RbAuClF2 (C2/m)

This crystal was derived from CsAuClF2 (C2/m; itself a constructed crystal) by replacing Cs by Rb.

How was it computed?
The geometry is from r2SCAN (our DFT code, 500 eV cutoff) under symmetry constraints. Single-point runs followed with the hybrid HSE06 (Quantum ESPRESSO). Values from PBEsol (our DFT code) and the machine-learned potential PET-MAD-S 1.6 follow a separate relaxation.

Computing times, on virtual CPUs of a shared AMD EPYC server
Method | k-points | One run
r2SCAN (our DFT code) | 5×5×3 | 58 s on 1 CPU
PBEsol (our DFT code) | 5×5×3 | 37 s on 1 CPU
SCAN (GPAW) | 5×5×3 | not given
MGGAC (VASP) | 5×5×3 | not given
HSE06 (Quantum ESPRESSO) | 3×3×2 | not given
HSE03 (our DFT code) | 3×3×2 | 48 s on 1 CPU
PET-MAD-S 1.6 | n/a | under 1 s on 1 CPU
One run is the wall time to compute the 10-atom cell from scratch, at fixed geometry with those k-points, plus any analysis of its bands, orbitals and charges, which differs between methods.

The HSE06 k-mesh misses a band edge, which was reached by a step of 0.12 eV along the r2SCAN bands.

Where are the atoms?
The crystal is monoclinic (C2/m). Its primitive cell in extended XYZ format, in Å:
10
Lattice="4.8603 -3.1139 -0.1596 4.8603 3.1139 -0.1596 -2.865 0 8.0487" pbc="T T T"
F 4.481 -1.399 3.037
F 2.375 1.399 4.693
F 2.375 -1.399 4.693
F 4.481 1.399 3.037
Cl 2.065 0 0.95
Cl 4.79 0 6.779
Rb -0.015 0 5.65
Rb 6.87 0 2.08
Au 0 0 0
Au 3.428 0 3.865

What does the calculation predict?
Property | Method and value
Band gap (eV) | r2SCAN gives 1.44, HSE06 gives 2.61, PBEsol gives 1.22
Formation energy (eV/atom) | r2SCAN gives −1.686, PBEsol gives −1.506, PET-MAD-S 1.6 gives −1.702
Volume per atom (Å³) | r2SCAN gives 24.08, PBEsol gives 24.29, PET-MAD-S 1.6 gives 23.93
Mean static permittivity | r2SCAN gives 4.8
Bulk modulus (GPa) | PBEsol gives 10, PET-MAD-S 1.6 gives 15
Mean electronic permittivity | r2SCAN gives 2.59

In r2SCAN the gap is nearly direct; the valence edge is mainly Cl p and Au d; the conduction edge is mainly Au d and F p.

What is known of its stability?
At 0 K, r2SCAN finds no imaginary vibration at the zone centre.